Relaxed point defects in FeNiSb6 (C2/m)

Each is one defect in a periodic cell, named by the atoms that it adds and removes. Nearby atoms may have rearranged, and its site needn't be the most stable one. Unless it was free, the lattice is the bulk crystal's, which may come from another functional.

One Fe vacancy (Fe7Ni8Sb48), relaxed in r2SCAN:
63
Lattice="-12.8359 0 0.0022 -6.4135 9.0996 6.4489 -25.6719 18.1991 0.0043" pbc="T T T"
Fe -3.209 2.275 0.001
Fe -16.046 6.826 0.003
Fe -22.463 11.374 0.004
Fe -16.045 11.374 0.003
Fe -35.299 15.939 0.018
Fe -28.88 15.923 0.004
Sb -5.398 3.049 0.977
Sb -18.215 6.051 1.005
Sb -11.801 7.59 0.994
Sb -24.628 10.601 0.981
Sb -18.204 12.165 1.032
Sb -31.056 15.16 1.007
Sb -24.647 16.677 1.009
Sb -9.646 4.559 1.14
Sb -16.121 9.101 1.08
Sb -22.538 13.646 1.087
Sb -28.966 18.202 1.09
Sb -37.461 19.659 1.056
Sb -15.012 3.11 2.145
Sb -15.007 5.991 2.14
Sb -21.435 7.641 2.14
Sb -21.436 10.541 2.133
Sb -27.828 12.208 2.122
Sb -27.841 15.093 2.14
Sb -34.262 16.782 2.15
Sb -34.285 19.683 2.152
Sb -11.654 4.551 3.212
Ni -12.834 6.825 3.226
Ni -6.416 6.825 3.225
Sb -18.105 9.095 3.175
Sb -14.013 9.099 3.241
Ni -25.655 11.372 3.208
Ni -19.257 11.372 3.228
Sb -24.499 13.642 3.24
Sb -20.427 13.644 3.244
Ni -25.67 15.924 3.228
Ni -19.252 15.924 3.227
Sb -30.912 18.205 3.212
Sb -26.84 18.206 3.216
Ni -32.082 20.477 3.229
Ni -25.684 20.476 3.248
Sb -33.234 22.754 3.281
Sb -10.661 7.658 4.312
Sb -10.655 10.54 4.307
Sb -17.054 12.166 4.304
Sb -17.077 15.066 4.307
Sb -23.498 16.755 4.317
Sb -23.511 19.641 4.334
Sb -29.903 21.308 4.323
Sb -29.904 24.207 4.317
Sb -16.022 9.091 5.312
Sb -13.879 12.189 5.4
Sb -22.373 13.647 5.366
Sb -26.692 15.171 5.447
Sb -20.284 16.688 5.45
Sb -28.801 18.202 5.37
Sb -33.136 19.684 5.424
Sb -35.219 22.747 5.376
Sb -20.269 10.601 5.475
Sb -26.711 21.247 5.475
Sb -39.539 24.259 5.462
Sb -33.124 25.798 5.452
Fe -16.041 15.909 6.438

One Ni vacancy (Fe8Ni7Sb48), relaxed in r2SCAN:
63
Lattice="-12.8359 0 0.0022 -6.4135 9.0996 6.4489 -25.6719 18.1991 0.0043" pbc="T T T"
Fe -9.632 2.278 0.016
Fe -3.199 2.268 0.001
Fe -16.045 6.825 0.003
Fe -9.627 6.825 0.002
Fe -16.055 11.381 0.003
Fe -28.881 15.924 0.005
Fe -22.463 15.924 0.004
Sb -11.802 1.474 1.033
Sb -5.366 3.05 1.008
Sb -18.218 6.051 1
Sb -11.8 7.597 1.006
Sb -24.635 10.601 1.004
Sb -18.229 12.157 1
Sb -31.053 15.156 1.005
Sb -24.633 16.675 1
Sb -9.715 4.555 1.107
Sb -16.126 9.104 1.087
Sb -22.523 13.644 1.08
Sb -28.965 18.193 1.085
Sb -15.012 5.983 2.138
Sb -21.423 7.659 2.135
Sb -21.423 10.541 2.13
Sb -27.843 12.211 2.145
Sb -34.26 16.754 2.141
Sb -34.243 19.637 2.136
Sb -15.015 3.083 2.166
Sb -27.845 15.116 2.153
Ni -19.252 6.826 3.226
Ni -12.836 6.825 3.227
Sb -18.073 9.102 3.211
Sb -14.018 9.106 3.245
Ni -19.252 11.374 3.227
Ni -12.834 11.374 3.226
Sb -24.485 13.643 3.209
Sb -20.43 13.647 3.244
Ni -25.668 15.924 3.227
Ni -19.251 15.923 3.228
Sb -30.91 18.198 3.211
Sb -26.818 18.239 3.213
Ni -32.088 20.474 3.229
Sb -37.357 22.709 3.246
Sb -33.265 22.75 3.247
Sb -10.658 7.633 4.302
Sb -10.66 10.538 4.31
Sb -17.08 12.208 4.324
Sb -17.08 15.09 4.319
Sb -23.491 16.766 4.316
Sb -23.488 19.666 4.289
Sb -29.932 21.311 4.322
Sb -29.915 24.194 4.318
Sb -28.789 18.194 5.347
Sb -15.98 9.105 5.374
Sb -22.377 13.645 5.368
Sb -26.703 15.151 5.449
Sb -33.137 19.699 5.446
Sb -26.701 21.275 5.422
Sb -35.211 22.755 5.374
Sb -20.274 10.592 5.454
Sb -13.869 12.148 5.45
Sb -20.286 16.698 5.454
Sb -39.542 24.273 5.458
Sb -33.122 25.792 5.454
Fe -28.871 20.471 6.438

One Sb vacancy (Fe8Ni8Sb47), relaxed in r2SCAN:
63
Lattice="-12.8359 0 0.0022 -6.4135 9.0996 6.4489 -25.6719 18.1991 0.0043" pbc="T T T"
Fe -9.639 2.279 0.015
Fe -16.032 6.811 0.01
Fe -28.868 11.388 0.012
Fe -22.475 15.92 0.017
Sb -29.245 18.199 0.866
Sb -5.385 3.069 1.001
Sb -18.206 6.056 1.002
Sb -11.813 7.598 0.981
Sb -24.649 10.601 0.983
Sb -18.206 12.143 1.002
Sb -31.057 15.13 1.006
Sb -11.823 1.528 1.069
Sb -9.68 4.574 1.084
Sb -16.099 9.1 1.097
Sb -22.516 13.625 1.086
Sb -24.659 16.671 1.071
Sb -14.996 5.928 2.135
Sb -21.381 7.658 2.114
Sb -21.381 10.541 2.114
Sb -27.832 12.271 2.137
Sb -27.811 15.207 2.178
Sb -34.281 16.754 2.163
Sb -34.281 19.644 2.163
Sb -27.811 21.191 2.178
Sb -11.604 4.631 3.208
Ni -19.237 6.825 3.231
Ni -12.833 6.854 3.222
Sb -18.056 9.1 3.221
Ni -12.833 11.346 3.222
Ni -19.237 11.374 3.231
Sb -24.44 13.568 3.21
Sb -20.418 13.641 3.246
Ni -25.592 15.769 3.221
Ni -19.246 15.92 3.228
Sb -30.904 18.199 3.193
Ni -32.082 20.478 3.23
Ni -38.428 20.629 3.224
Sb -33.254 22.757 3.248
Sb -14.033 9.1 3.264
Sb -10.631 7.648 4.249
Sb -23.467 10.552 4.251
Sb -17.069 12.21 4.321
Sb -17.07 15.087 4.297
Sb -23.54 16.745 4.331
Sb -23.54 19.654 4.331
Sb -29.906 21.311 4.299
Sb -29.905 24.189 4.323
Sb -15.974 9.1 5.395
Sb -13.874 12.145 5.449
Sb -22.369 13.63 5.37
Sb -26.661 15.161 5.411
Sb -20.297 16.691 5.438
Sb -33.133 19.707 5.44
Sb -26.661 21.238 5.411
Sb -35.205 22.768 5.373
Sb -20.264 10.593 5.467
Sb -28.906 18.199 5.47
Sb -39.546 24.253 5.454
Sb -33.1 25.805 5.47
Fe -9.636 11.328 6.446
Fe -28.844 15.955 6.413
Fe -28.844 20.444 6.413
Fe -35.308 25.07 6.45
